Relaxed point defects in CdGa4P4S (R3m)

Each is one defect in a periodic cell, named by the atoms that it adds and removes. Nearby atoms may have rearranged, and its site needn't be the most stable one. Unless it was free, the lattice is the bulk crystal's, which may come from another functional.

Sb in place of one Cd atom (Cd6Ga28P28S7Sb, charge +3), loosely relaxed in r2SCAN:
70
Lattice="-7.77 -6.729 0 1.9425 -10.0935 0 0 -2.243 16.1515" pbc="T T T"
Cd -3.904 -13.365 0.041
Cd -2.02 -10.161 0.043
Cd -5.722 -10.13 0.04
Cd -3.797 -6.775 0.058
Cd 0 -6.634 0.056
Cd -2.031 -3.417 0.06
P -5.841 -16.817 2.55
P -3.876 -13.449 2.515
P -5.844 -10.107 2.514
P -1.972 -10.077 2.515
P -3.88 -6.717 2.524
P -0.024 -6.719 2.524
P -1.954 -3.374 2.528
Ga -5.827 -14.483 3.282
Ga -0.09 -11.255 3.28
Ga -3.891 -11.216 3.295
Ga -5.75 -7.9 3.28
Ga -1.942 -7.851 3.304
Ga -3.889 -4.491 3.305
Ga -0.008 -4.484 3.304
P -5.835 -14.593 5.645
P -3.895 -11.21 5.644
P 0.005 -11.195 5.647
P -5.847 -7.842 5.644
P -1.955 -7.843 5.653
P -3.89 -4.483 5.654
P -0.011 -4.488 5.654
Ga -3.877 -15.7 6.404
Ga -5.828 -12.334 6.4
Ga -1.948 -12.337 6.396
Ga -3.879 -8.977 6.405
Ga -0.011 -8.959 6.41
Ga -1.946 -5.609 6.419
Ga -0.001 -2.253 6.4
P -3.885 -15.703 8.773
P -5.83 -12.348 8.771
P -1.936 -12.327 8.769
P -3.884 -8.971 8.781
P -0.003 -8.959 8.785
P -1.952 -5.615 8.79
P -0.005 -2.244 8.77
Ga -5.823 -16.824 9.498
Ga -3.873 -13.462 9.508
Ga -5.82 -10.102 9.492
Ga -1.926 -10.098 9.528
Ga -3.89 -6.739 9.536
Ga 0.005 -6.717 9.538
Ga -1.941 -3.373 9.505
P -5.831 -16.803 11.893
P -3.881 -13.454 11.892
P -5.813 -10.108 11.889
P -1.928 -10.094 11.933
P -3.897 -6.742 11.941
P -0.002 -6.718 11.941
P -1.959 -3.376 11.901
Ga -5.808 -14.562 12.64
Ga -1.958 -14.591 12.643
Ga -3.859 -11.23 12.638
Ga 0.035 -11.236 12.565
Ga -5.853 -7.876 12.556
Ga 0.008 -4.458 12.569
Ga -1.935 -7.855 12.653
S -5.844 -14.572 14.948
S -1.944 -14.601 14.95
S -3.863 -11.197 14.947
S 0.061 -11.253 15.028
S -5.89 -7.891 15.015
S -1.942 -7.848 14.961
S -0.001 -4.425 15.023
Sb 0.004 -2.249 16.056

Sb in place of one Cd atom (Cd6Ga28P28S7Sb, charge +1), loosely relaxed in r2SCAN:
70
Lattice="-7.77 -6.729 0 1.9425 -10.0935 0 0 -2.243 16.1515" pbc="T T T"
Cd -5.885 -9.999 0.029
Cd -3.707 -6.731 0.049
Cd -2.105 -10.156 0.058
Cd -1.926 -3.22 0.051
P -3.892 -13.536 2.494
P -5.832 -10.168 2.514
P -1.954 -10.16 2.532
P -3.88 -6.791 2.525
P -0.004 -6.811 2.496
P -1.945 -3.434 2.529
P -5.829 -16.959 2.555
Ga -5.826 -14.659 3.283
Ga -3.888 -11.298 3.283
Ga -0.033 -11.312 3.317
Ga -5.784 -7.953 3.295
Ga -1.936 -7.917 3.292
Ga -3.885 -4.553 3.28
Ga 0.008 -4.565 3.28
P -5.834 -14.616 5.646
P -3.895 -11.25 5.648
P -3.888 -4.513 5.648
P -0.002 -4.513 5.644
P -0.017 -11.233 5.675
P -5.829 -7.878 5.65
P -1.944 -7.883 5.654
Ga -3.878 -15.728 6.41
Ga -5.829 -12.372 6.405
Ga -1.949 -12.37 6.423
Ga -3.883 -9.006 6.403
Ga 0.003 -8.989 6.437
Ga -1.933 -5.638 6.398
Ga 0.001 -2.268 6.405
P -3.89 -15.691 8.781
P -5.829 -12.336 8.778
P -1.949 -12.328 8.794
P -3.893 -8.964 8.769
P -0.003 -8.951 8.815
P -1.934 -5.601 8.766
P -0.006 -2.233 8.779
Ga -5.821 -16.814 9.549
Ga -3.883 -13.453 9.548
Ga -5.826 -10.095 9.517
Ga -1.951 -10.076 9.537
Ga -3.872 -6.716 9.509
Ga -1.937 -3.366 9.523
Ga 0.009 -6.699 9.576
P -5.832 -16.783 11.935
P -3.891 -13.418 11.924
P -0.015 -13.42 11.9
P -5.818 -10.054 11.896
P -1.962 -10.026 11.909
P -3.87 -6.679 11.878
P 0.004 -6.641 11.981
Ga -1.946 -14.546 12.641
Ga -0.028 -11.178 12.586
Ga -5.79 -7.813 12.583
Ga -5.823 -14.536 12.683
Ga -3.875 -11.18 12.662
Ga -1.934 -7.79 12.674
Ga 0.006 -4.362 12.693
S -1.939 -14.565 14.939
S -0.269 -11.199 14.878
S -5.585 -7.821 14.882
S -5.843 -14.517 14.992
S -3.939 -11.173 14.964
S -1.885 -7.701 14.978
S -0.009 -4.084 15.105
Sb -5.83 -18.546 16.139
Cd -3.874 -15.657 16.145
Cd -0.018 -8.953 16.145

Sb in place of one Cd atom (Cd6Ga28P28S7Sb, charge -1, atomic moments summing to 0.9 μB), loosely relaxed in r2SCAN:
70
Lattice="-7.77 -6.729 0 1.9425 -10.0935 0 0 -2.243 16.1515" pbc="T T T"
Sb 1.577 -10.282 0.589
P -3.876 -13.448 2.477
P -5.818 -10.071 2.477
P -1.925 -10.086 2.494
P -3.875 -6.72 2.479
P 0.019 -6.725 2.474
P -1.931 -3.358 2.492
P -5.778 -16.794 3.033
Ga -3.869 -11.208 3.242
Ga -1.918 -7.844 3.24
Ga -3.871 -4.482 3.254
Ga 0.022 -4.481 3.251
Ga -5.799 -14.481 3.361
Ga -0.029 -11.248 3.362
Ga -5.726 -7.883 3.359
P -3.885 -11.21 5.634
P -1.931 -7.85 5.619
P -3.885 -4.485 5.629
P 0.007 -4.482 5.633
P -5.819 -14.529 5.714
P -0.038 -11.239 5.715
P -5.785 -7.873 5.71
Ga -3.866 -15.703 6.41
Ga -1.97 -12.355 6.442
Ga -3.843 -8.984 6.434
Ga 0.011 -8.974 6.4
Ga -1.932 -5.612 6.387
Ga 0.01 -2.252 6.413
Ga -5.815 -12.306 6.453
P -3.88 -15.691 8.776
P -5.838 -12.321 8.807
P -1.966 -12.346 8.793
P -3.875 -8.967 8.778
P -0.006 -8.986 8.759
P -1.949 -5.618 8.753
P -0.007 -2.248 8.78
Ga -5.814 -16.823 9.524
Ga -5.814 -10.081 9.549
Ga -1.949 -10.095 9.533
Ga -0.006 -6.756 9.519
Ga -1.951 -3.383 9.525
Ga -3.894 -13.461 9.568
Ga -3.88 -6.73 9.552
P -5.83 -16.822 11.875
P -3.9 -13.468 11.93
P -5.829 -10.095 11.891
P -1.979 -10.088 11.875
P -0.018 -6.771 11.871
P -3.894 -6.733 11.922
P -1.957 -3.376 11.872
Ga -0.026 -11.205 12.558
Ga 0.003 -4.529 12.562
Ga -5.84 -14.598 12.666
Ga -1.938 -14.588 12.669
Ga -3.892 -11.224 12.667
Ga -5.836 -7.863 12.68
Ga -1.952 -7.865 12.672
S -0.018 -11.198 14.795
S -0.009 -4.503 14.801
S -6.027 -7.955 14.942
S -1.996 -14.622 14.965
S -5.858 -14.55 14.962
S -3.853 -11.217 14.963
S -1.995 -7.851 14.97
Cd -3.96 -15.821 16.104
Cd -5.877 -12.253 16.103
Cd -1.849 -12.348 16.117
Cd -0.021 -9.041 16.095
Cd -4.024 -8.94 16.103
Cd -1.896 -5.555 16.113

Sb in place of one Cd atom (Cd6Ga28P28S7Sb, charge -3), loosely relaxed in r2SCAN:
70
Lattice="-7.77 -6.729 0 1.9425 -10.0935 0 0 -2.243 16.1515" pbc="T T T"
Sb -7.318 -6.719 0.888
P -3.901 -13.474 2.51
P -5.833 -10.123 2.487
P -2.005 -10.087 2.473
P -3.828 -6.742 2.493
P 0.003 -6.723 2.45
P -1.964 -3.359 2.462
Ga -5.826 -7.847 3.131
Ga -3.88 -4.508 3.24
Ga -0.006 -4.487 3.234
Ga -5.856 -14.521 3.32
Ga -3.904 -11.245 3.281
P 1.79 -10.104 3.343
Ga -1.901 -7.849 3.276
Ga -0.175 -11.275 3.363
P -5.782 -7.879 5.611
P -1.924 -7.868 5.647
P -3.892 -4.492 5.632
P -0.003 -4.487 5.622
P -5.827 -14.527 5.713
P -0.087 -11.282 5.74
P -3.893 -11.218 5.665
Ga -3.878 -15.731 6.381
Ga -3.865 -8.975 6.43
Ga 0.01 -9.002 6.387
Ga -1.932 -5.616 6.377
Ga 0.015 -2.239 6.374
Ga -1.996 -12.376 6.486
Ga -5.828 -12.32 6.456
P -0.014 -8.99 8.745
P -1.921 -5.59 8.741
P -3.891 -15.698 8.759
P -1.997 -12.351 8.832
P -5.845 -12.313 8.805
P -3.873 -8.963 8.777
P 0.002 -2.233 8.757
Ga -5.831 -16.815 9.532
Ga -0.002 -6.759 9.524
Ga -3.855 -6.707 9.505
Ga -1.944 -3.354 9.533
Ga -3.919 -13.473 9.591
Ga -5.817 -10.075 9.55
Ga -1.949 -10.091 9.558
P -3.84 -6.705 11.847
P -5.835 -16.823 11.872
P -5.831 -10.102 11.875
P -1.951 -10.089 11.908
P -0.007 -6.769 11.872
P -1.949 -3.367 11.876
P -3.895 -13.469 11.95
Ga -5.783 -7.837 12.528
Ga -0.003 -4.533 12.606
Ga -5.833 -14.604 12.696
Ga -1.923 -14.588 12.693
Ga -3.887 -11.209 12.678
Ga -0.01 -11.218 12.678
Ga -1.938 -7.855 12.698
S -5.876 -7.868 14.727
S -0.022 -4.311 14.817
S 0.171 -11.306 14.902
S -2.028 -14.631 14.986
S -5.852 -14.473 14.983
S -3.821 -11.197 14.966
S -1.955 -7.835 14.99
Cd -4.05 -15.896 16.144
Cd -1.783 -12.337 16.095
Cd -5.928 -12.089 16.13
Cd 0.031 -9.097 16.07
Cd -4.065 -8.906 16.131
Cd -1.841 -5.482 16.079

Sb in place of one Cd atom (Cd6Ga28P28S7Sb, charge -2, atomic moments summing to 0.5 μB), loosely relaxed in r2SCAN:
70
Lattice="-7.77 -6.729 0 1.9425 -10.0935 0 0 -2.243 16.1515" pbc="T T T"
Cd -5.932 -9.773 0.009
Cd -4.065 -6.719 0
Sb -7.236 -6.513 0.631
P -3.91 -13.467 2.517
P -5.848 -10.106 2.513
P -1.963 -10.114 2.478
P -3.898 -6.758 2.528
P -0.015 -6.754 2.484
P -1.971 -3.391 2.457
P -5.882 -16.868 3.041
Ga -0.016 -4.509 3.241
Ga -0.1 -11.297 3.34
Ga -3.898 -11.233 3.266
Ga -1.941 -7.875 3.268
Ga -3.899 -4.513 3.251
Ga -5.851 -14.551 3.35
Ga -5.797 -7.91 3.37
P -1.941 -7.869 5.64
P -3.899 -4.498 5.634
P -0.004 -4.488 5.621
P -5.84 -14.549 5.714
P -0.068 -11.261 5.703
P -3.898 -11.219 5.654
P -5.798 -7.885 5.732
Ga -3.887 -15.712 6.415
Ga -5.832 -12.327 6.447
Ga -0.006 -8.995 6.405
Ga -1.933 -5.617 6.372
Ga -0.011 -2.258 6.411
Ga -1.988 -12.371 6.462
Ga -3.856 -8.995 6.456
P -1.928 -5.59 8.728
P -3.887 -15.695 8.778
P -5.845 -12.333 8.798
P -1.982 -12.345 8.812
P -3.881 -8.971 8.799
P -0.025 -8.98 8.762
P -0.016 -2.24 8.779
Ga -5.843 -16.81 9.528
Ga -5.83 -10.101 9.543
Ga -3.844 -6.706 9.502
Ga -0.013 -6.746 9.541
Ga -1.955 -3.364 9.541
Ga -3.904 -13.47 9.582
Ga -1.949 -10.097 9.569
P -3.842 -6.71 11.836
P -5.852 -16.813 11.869
P -3.904 -13.469 11.939
P -5.837 -10.113 11.876
P -1.956 -10.097 11.915
P -0.016 -6.761 11.897
P -1.966 -3.379 11.882
Ga -5.794 -7.835 12.477
Ga -0.024 -4.521 12.625
Ga -5.837 -14.595 12.706
Ga -1.944 -14.595 12.688
Ga -3.888 -11.217 12.675
Ga -0.016 -11.236 12.659
Ga -1.95 -7.867 12.7
S -5.698 -7.724 14.669
S 0.169 -11.301 14.898
S -0.074 -4.307 14.858
S -2.006 -14.612 14.981
S -5.877 -14.418 14.994
S -3.819 -11.217 14.963
S -1.944 -7.901 14.995
Cd -4.06 -15.786 16.141
Cd -1.789 -12.331 16.091
Cd 0.073 -9.099 16.102
Cd -1.883 -5.585 16.06

Sb in place of one Cd atom (Cd6Ga28P28S7Sb, atomic moments summing to 0.5 μB), loosely relaxed in r2SCAN:
70
Lattice="-7.77 -6.729 0 1.9425 -10.0935 0 0 -2.243 16.1515" pbc="T T T"
Cd -3.928 -13.419 0.022
Cd -2.062 -10.164 0.034
Cd -3.734 -6.746 0.025
Cd 0.047 -6.706 0.02
Sb -5.833 -16.137 0.126
P -3.887 -13.475 2.527
P -5.839 -10.116 2.49
P -1.95 -10.112 2.522
P -0.005 -6.755 2.528
P -3.884 -6.748 2.517
P -1.937 -3.384 2.493
P -5.826 -16.849 2.656
Ga -5.822 -14.582 3.339
Ga -0.023 -11.265 3.301
Ga -3.89 -11.236 3.28
Ga -5.793 -7.903 3.296
Ga -1.939 -7.872 3.29
Ga -3.872 -4.504 3.27
Ga 0.006 -4.51 3.281
P -3.898 -11.215 5.65
P -3.886 -4.49 5.643
P -0.002 -4.485 5.649
P -5.832 -14.57 5.691
P -0.016 -11.223 5.665
P -5.822 -7.859 5.658
P -1.944 -7.863 5.655
Ga -3.876 -15.708 6.413
Ga -5.827 -12.333 6.43
Ga -1.952 -12.346 6.418
Ga -3.879 -8.982 6.423
Ga 0.004 -8.981 6.426
Ga -1.935 -5.618 6.398
Ga 0.004 -2.248 6.411
P -3.885 -15.697 8.784
P -5.832 -12.331 8.791
P -1.95 -12.331 8.784
P -3.893 -8.965 8.782
P -0.006 -8.968 8.795
P -1.939 -5.605 8.761
P -0.007 -2.237 8.781
Ga -3.881 -13.457 9.546
Ga -5.827 -10.095 9.54
Ga -1.952 -10.085 9.541
Ga -3.869 -6.722 9.533
Ga -1.941 -3.37 9.531
Ga -5.821 -16.822 9.55
Ga 0.003 -6.723 9.551
P -5.831 -16.821 11.928
P -3.891 -13.45 11.915
P -5.83 -10.095 11.898
P -1.959 -10.076 11.903
P -3.869 -6.718 11.896
P 0.001 -6.717 11.923
P -1.952 -3.37 11.893
Ga -0.021 -11.226 12.602
Ga -5.798 -7.86 12.604
Ga -5.824 -14.572 12.667
Ga -1.945 -14.574 12.654
Ga -3.882 -11.21 12.662
Ga -1.926 -7.844 12.676
Ga 0.002 -4.477 12.673
S -0.262 -11.165 14.875
S -5.59 -7.801 14.887
S -0.026 -4.223 14.943
S -1.959 -14.591 14.95
S -5.832 -14.492 14.962
S -3.93 -11.198 14.962
S -1.875 -7.757 14.974
Cd -5.956 -12.208 16.13
Cd -1.873 -5.48 16.132

Sb in place of one Cd atom (Cd6Ga28P28S7Sb, charge +2, atomic moments summing to 0.6 μB), loosely relaxed in r2SCAN:
70
Lattice="-7.77 -6.729 0 1.9425 -10.0935 0 0 -2.243 16.1515" pbc="T T T"
Cd -3.895 -13.38 0.038
Cd -5.768 -10.103 0.044
Cd -2.019 -10.132 0.047
Cd -0.01 -6.658 0.045
Cd -3.807 -6.745 0.055
Cd -2.005 -3.371 0.057
P -3.885 -13.461 2.52
P -5.839 -10.108 2.526
P -1.958 -10.087 2.526
P -3.887 -6.726 2.53
P -0.014 -6.735 2.523
P -1.949 -3.377 2.532
P -5.834 -16.847 2.665
Ga -5.826 -14.53 3.304
Ga -0.065 -11.258 3.317
Ga -3.885 -11.225 3.296
Ga -5.763 -7.899 3.315
Ga -1.942 -7.854 3.303
Ga -3.886 -4.493 3.303
Ga -0.002 -4.498 3.303
P -5.834 -14.573 5.662
P -3.894 -11.206 5.653
P -0.01 -11.202 5.674
P -5.833 -7.844 5.669
P -1.95 -7.84 5.659
P -3.891 -4.476 5.658
P -0.008 -4.48 5.659
Ga -3.878 -15.693 6.41
Ga -5.827 -12.327 6.413
Ga -1.951 -12.334 6.418
Ga -3.876 -8.972 6.416
Ga -0.003 -8.957 6.418
Ga -1.943 -5.603 6.414
Ga 0.001 -2.244 6.409
P -3.882 -15.686 8.778
P -5.83 -12.329 8.782
P -1.942 -12.32 8.786
P -3.885 -8.957 8.784
P -0.004 -8.95 8.789
P -1.945 -5.598 8.782
P -0.005 -2.228 8.778
Ga -5.82 -16.806 9.508
Ga -3.878 -13.448 9.528
Ga -5.821 -10.088 9.505
Ga -1.935 -10.082 9.529
Ga -3.879 -6.72 9.529
Ga 0.005 -6.709 9.542
Ga -1.938 -3.359 9.515
P -5.828 -16.786 11.894
P -3.885 -13.434 11.908
P -0.017 -13.442 11.9
P -5.811 -10.08 11.891
P -1.944 -10.068 11.916
P -3.883 -6.712 11.919
P 0.002 -6.7 11.937
Ga -1.952 -14.567 12.647
Ga 0.016 -11.201 12.567
Ga -5.831 -7.842 12.564
Ga 0.008 -4.439 12.577
Ga -5.812 -14.55 12.655
Ga -3.866 -11.207 12.653
Ga -1.933 -7.833 12.654
S -0.039 -11.202 14.941
S -5.808 -7.838 14.945
S -5.845 -14.56 14.965
S -1.944 -14.576 14.955
S -3.885 -11.184 14.962
S -1.939 -7.815 14.963
S -0.001 -4.411 14.985
Sb -5.833 -18.993 16.043

Sb in place of one Cd atom (Cd6Ga28P28S7Sb, charge +3), relaxed in HSE06:
70
Lattice="-7.77 -6.729 0 1.9425 -10.0935 0 0 -2.243 16.1515" pbc="T T T"
Cd -3.91 -13.358 0.045
Cd -2.028 -10.168 0.045
Cd -5.716 -10.13 0.041
Cd -3.79 -6.781 0.062
Cd 0 -6.624 0.058
Cd -2.037 -3.421 0.06
P -5.838 -16.821 2.506
P -3.874 -13.446 2.518
P -5.842 -10.12 2.513
P -1.978 -10.073 2.516
P -3.877 -6.714 2.528
P -0.032 -6.712 2.524
P -1.956 -3.382 2.528
Ga -5.832 -14.474 3.271
Ga -0.099 -11.261 3.271
Ga -3.89 -11.217 3.309
Ga -5.74 -7.912 3.272
Ga -1.942 -7.85 3.313
Ga -3.89 -4.489 3.316
Ga -0.008 -4.483 3.314
P -5.836 -14.6 5.633
P 0.016 -11.194 5.633
P -5.853 -7.836 5.633
P -3.894 -11.212 5.658
P -1.957 -7.844 5.663
P -3.888 -4.476 5.666
P -0.012 -4.491 5.664
Ga -3.877 -15.697 6.401
Ga -5.828 -12.343 6.394
Ga -1.937 -12.327 6.392
Ga -3.889 -8.974 6.4
Ga -0.01 -8.962 6.407
Ga -1.947 -5.61 6.42
Ga 0.002 -2.253 6.398
P -3.885 -15.701 8.771
P -5.83 -12.352 8.767
P -1.937 -12.325 8.767
P -3.886 -8.972 8.778
P -0.002 -8.961 8.784
P -1.954 -5.614 8.794
P 0.001 -2.24 8.77
Ga -5.822 -16.821 9.498
Ga -3.872 -13.46 9.506
Ga -5.82 -10.107 9.486
Ga -1.929 -10.096 9.524
Ga -3.893 -6.741 9.531
Ga 0.003 -6.72 9.533
Ga -1.938 -3.368 9.495
P -5.826 -16.795 11.899
P -3.879 -13.458 11.893
P -5.802 -10.114 11.891
P -1.924 -10.093 11.935
P -3.898 -6.743 11.942
P -0.004 -6.715 11.943
P -1.964 -3.378 11.897
Ga -5.854 -7.88 12.547
Ga -5.811 -14.556 12.64
Ga -1.959 -14.594 12.644
Ga -3.851 -11.238 12.638
Ga 0.041 -11.238 12.551
Ga -1.935 -7.855 12.65
Ga 0.008 -4.452 12.553
S -3.858 -11.196 14.95
S -5.847 -14.565 14.951
S -1.949 -14.606 14.955
S 0.075 -11.264 15.043
S -5.912 -7.905 15.039
S -1.943 -7.851 14.962
S 0.001 -4.395 15.039
Sb -0.002 -2.245 16.085

Sb in place of one Cd atom (Cd6Ga28P28S7Sb, charge +2, atomic moments summing to 0.6 μB), relaxed in HSE06:
70
Lattice="-7.77 -6.729 0 1.9425 -10.0935 0 0 -2.243 16.1515" pbc="T T T"
Cd -3.902 -13.379 0.033
Cd -5.762 -10.098 0.037
Cd -2.011 -10.131 0.038
Cd -3.818 -6.743 0.048
Cd -0.008 -6.657 0.04
Cd -2.003 -3.372 0.052
P -3.885 -13.459 2.517
P -5.838 -10.107 2.52
P -1.961 -10.086 2.52
P -3.886 -6.723 2.527
P -0.014 -6.728 2.52
P -1.953 -3.373 2.53
P -5.831 -16.84 2.689
Ga -5.827 -14.522 3.307
Ga -0.068 -11.254 3.315
Ga -3.887 -11.223 3.295
Ga -5.761 -7.899 3.314
Ga -1.94 -7.853 3.299
Ga -3.888 -4.491 3.303
Ga -0.002 -4.491 3.3
P -5.834 -14.571 5.666
P -3.894 -11.208 5.656
P -0.009 -11.204 5.672
P -5.831 -7.843 5.671
P -1.951 -7.84 5.658
P -3.89 -4.474 5.662
P -0.007 -4.48 5.659
Ga -3.879 -15.692 6.411
Ga -5.827 -12.327 6.416
Ga -1.95 -12.332 6.418
Ga -3.876 -8.972 6.416
Ga -0.005 -8.96 6.414
Ga -1.942 -5.603 6.412
Ga 0.001 -2.243 6.409
P -3.883 -15.686 8.78
P -5.829 -12.33 8.786
P -1.946 -12.32 8.787
P -3.883 -8.958 8.786
P -0.004 -8.951 8.787
P -1.945 -5.599 8.783
P -0.001 -2.229 8.78
Ga -5.821 -16.807 9.509
Ga -3.878 -13.449 9.532
Ga -5.819 -10.088 9.508
Ga -1.935 -10.082 9.532
Ga -3.881 -6.72 9.53
Ga 0.005 -6.712 9.54
Ga -1.939 -3.358 9.509
P -5.828 -16.782 11.896
P -3.884 -13.44 11.914
P -5.808 -10.086 11.897
P -1.941 -10.067 11.923
P -3.883 -6.712 11.922
P -0.002 -6.701 11.938
P -1.96 -3.355 11.897
Ga 0.019 -11.207 12.556
Ga -5.833 -7.844 12.555
Ga 0.007 -4.442 12.574
Ga -1.95 -14.57 12.652
Ga -5.815 -14.548 12.655
Ga -3.862 -11.211 12.651
Ga -1.935 -7.832 12.658
S -0.007 -11.215 14.939
S -5.843 -7.851 14.945
S -5.848 -14.553 14.965
S -1.947 -14.581 14.961
S -3.876 -11.182 14.96
S -1.942 -7.82 14.97
S 0.001 -4.397 14.986
Sb -5.835 -19.004 16.052

Sb in place of one Cd atom (Cd6Ga28P28S7Sb, charge +1), relaxed in HSE06:
70
Lattice="-7.77 -6.729 0 1.9425 -10.0935 0 0 -2.243 16.1515" pbc="T T T"
Cd -5.879 -10.007 0.026
Cd -3.709 -6.735 0.041
Cd -1.933 -3.233 0.045
Cd -2.106 -10.159 0.05
P -3.895 -13.534 2.49
P -5.835 -10.165 2.514
P -1.959 -10.153 2.532
P -3.878 -6.784 2.523
P -0.002 -6.803 2.491
P -1.949 -3.428 2.526
P -5.827 -16.966 2.556
Ga -5.827 -14.66 3.271
Ga -3.891 -11.296 3.281
Ga -0.037 -11.307 3.317
Ga -5.779 -7.951 3.301
Ga -1.933 -7.91 3.292
Ga 0.005 -4.559 3.278
Ga -3.888 -4.547 3.284
P -5.833 -14.613 5.64
P -3.898 -11.248 5.649
P -0.004 -4.51 5.646
P -0.013 -11.231 5.678
P -5.827 -7.875 5.66
P -1.942 -7.877 5.658
P -3.89 -4.507 5.655
Ga -3.881 -15.724 6.412
Ga -5.831 -12.37 6.406
Ga -1.95 -12.362 6.422
Ga -3.88 -9.004 6.406
Ga 0.005 -8.986 6.432
Ga -1.936 -5.633 6.403
Ga 0.002 -2.268 6.407
P -3.89 -15.691 8.784
P -5.83 -12.337 8.781
P -1.947 -12.325 8.793
P -3.893 -8.962 8.772
P 0.001 -8.945 8.813
P -1.934 -5.601 8.772
P -0.004 -2.232 8.782
Ga -5.822 -16.813 9.55
Ga -3.881 -13.451 9.545
Ga -5.826 -10.094 9.517
Ga -1.946 -10.073 9.531
Ga -3.873 -6.716 9.512
Ga -1.936 -3.363 9.52
Ga 0.009 -6.697 9.582
P -5.833 -16.784 11.937
P -3.892 -13.423 11.923
P -0.018 -13.422 11.899
P -5.813 -10.058 11.899
P -1.964 -10.025 11.904
P -3.866 -6.679 11.882
P 0.007 -6.638 11.988
Ga -1.947 -14.548 12.643
Ga -0.033 -11.179 12.584
Ga -5.787 -7.816 12.58
Ga -5.822 -14.538 12.686
Ga -3.871 -11.185 12.66
Ga -1.93 -7.792 12.673
Ga 0.005 -4.357 12.683
S -1.944 -14.574 14.943
S -0.266 -11.209 14.879
S -5.587 -7.83 14.881
S -5.844 -14.521 14.995
S -3.938 -11.177 14.964
S -1.88 -7.712 14.978
S -0.009 -4.075 15.114
Sb -5.831 -18.571 16.143
Cd -3.88 -15.669 16.14
Cd -0.014 -8.96 16.14

Sb in place of one Cd atom (Cd6Ga28P28S7Sb, atomic moments summing to 0.5 μB), relaxed in HSE06:
70
Lattice="-7.77 -6.729 0 1.9425 -10.0935 0 0 -2.243 16.1515" pbc="T T T"
Cd -3.928 -13.425 0.013
Cd -2.059 -10.166 0.023
Cd -3.743 -6.752 0.018
Cd 0.044 -6.707 0.009
Sb -5.836 -16.132 0.142
P -3.891 -13.472 2.518
P -5.839 -10.111 2.48
P -1.953 -10.104 2.517
P -3.881 -6.74 2.513
P -0.002 -6.741 2.518
P -1.944 -3.378 2.481
P -5.822 -16.853 2.657
Ga -5.824 -14.579 3.329
Ga -0.027 -11.262 3.299
Ga -3.892 -11.231 3.272
Ga -5.786 -7.901 3.297
Ga -1.934 -7.863 3.283
Ga -3.875 -4.496 3.269
Ga 0.001 -4.496 3.273
P -3.898 -11.214 5.646
P -3.888 -4.486 5.646
P -0.004 -4.48 5.646
P -5.832 -14.566 5.686
P -0.016 -11.22 5.665
P -5.823 -7.855 5.663
P -1.942 -7.857 5.653
Ga -3.878 -15.704 6.416
Ga -5.829 -12.329 6.427
Ga -1.953 -12.343 6.417
Ga -3.877 -8.98 6.418
Ga 0.004 -8.978 6.423
Ga -1.936 -5.612 6.4
Ga 0.002 -2.244 6.413
P -3.885 -15.696 8.788
P -5.831 -12.331 8.791
P -1.95 -12.333 8.785
P -3.892 -8.965 8.781
P -0.002 -8.97 8.793
P -1.937 -5.605 8.766
P -0.005 -2.237 8.785
Ga -5.825 -10.094 9.544
Ga -1.949 -10.087 9.538
Ga -3.869 -6.722 9.534
Ga -1.941 -3.37 9.534
Ga -5.82 -16.823 9.556
Ga -3.881 -13.457 9.551
Ga 0.005 -6.728 9.551
P -5.828 -16.823 11.936
P -3.888 -13.451 11.922
P -5.834 -10.105 11.906
P -1.959 -10.074 11.904
P -3.87 -6.718 11.9
P 0 -6.72 11.922
P -1.946 -3.378 11.899
Ga -0.021 -11.23 12.603
Ga -5.796 -7.866 12.609
Ga -5.824 -14.574 12.669
Ga -1.942 -14.576 12.66
Ga -3.88 -11.21 12.666
Ga -1.928 -7.842 12.679
Ga 0.001 -4.487 12.692
S -0.252 -11.173 14.878
S -5.603 -7.812 14.895
S -1.959 -14.6 14.956
S -5.831 -14.503 14.964
S -3.929 -11.205 14.965
S -1.881 -7.77 14.977
S -0.024 -4.222 14.956
Cd -5.955 -12.214 16.12
Cd -1.872 -5.49 16.12

Sb in place of one Cd atom (Cd6Ga28P28S7Sb, charge -1, atomic moments summing to 1 μB), relaxed in HSE06:
70
Lattice="-7.77 -6.729 0 1.9425 -10.0935 0 0 -2.243 16.1515" pbc="T T T"
Sb 1.63 -10.266 0.608
P -3.881 -13.451 2.47
P -5.827 -10.077 2.471
P -1.928 -10.085 2.481
P -3.878 -6.719 2.468
P 0.011 -6.724 2.465
P -1.937 -3.353 2.478
P -5.785 -16.798 3.049
Ga -3.872 -11.207 3.235
Ga -1.924 -7.845 3.239
Ga -3.873 -4.482 3.249
Ga 0.01 -4.483 3.246
Ga -5.808 -14.477 3.36
Ga -0.041 -11.248 3.362
Ga -5.724 -7.889 3.359
P -3.889 -11.213 5.629
P -1.935 -7.849 5.62
P -3.887 -4.485 5.63
P 0.002 -4.48 5.631
P -5.823 -14.527 5.715
P -0.041 -11.244 5.715
P -5.788 -7.871 5.714
Ga -3.869 -15.7 6.411
Ga -1.975 -12.357 6.441
Ga -3.844 -8.986 6.429
Ga 0.007 -8.976 6.395
Ga -1.934 -5.611 6.388
Ga 0.008 -2.251 6.417
Ga -5.82 -12.302 6.451
P -3.879 -15.695 8.777
P -5.835 -12.322 8.808
P -1.972 -12.346 8.795
P -3.881 -8.968 8.777
P -0.006 -8.988 8.753
P -1.946 -5.612 8.753
P -0.006 -2.249 8.782
Ga -5.816 -16.823 9.528
Ga -1.951 -10.094 9.533
Ga -0.004 -6.757 9.516
Ga -1.953 -3.378 9.53
Ga -3.895 -13.466 9.576
Ga -5.817 -10.084 9.558
Ga -3.874 -6.73 9.55
P -5.828 -16.825 11.88
P -3.899 -13.469 11.939
P -5.832 -10.093 11.903
P -1.981 -10.085 11.879
P -0.015 -6.774 11.868
P -3.891 -6.732 11.915
P -1.957 -3.375 11.878
Ga -0.027 -11.203 12.573
Ga 0 -4.534 12.573
Ga -5.839 -14.601 12.67
Ga -1.936 -14.59 12.673
Ga -3.893 -11.222 12.673
Ga -5.83 -7.857 12.681
Ga -1.95 -7.861 12.68
S -0.006 -11.206 14.805
S -0.005 -4.497 14.805
S -6.015 -7.954 14.934
S -5.85 -14.551 14.965
S -1.997 -14.62 14.968
S -3.852 -11.223 14.966
S -1.986 -7.849 14.978
Cd -3.961 -15.826 16.094
Cd -1.842 -12.351 16.105
Cd -5.879 -12.25 16.096
Cd -0.011 -9.045 16.085
Cd -4.017 -8.944 16.089
Cd -1.895 -5.544 16.099
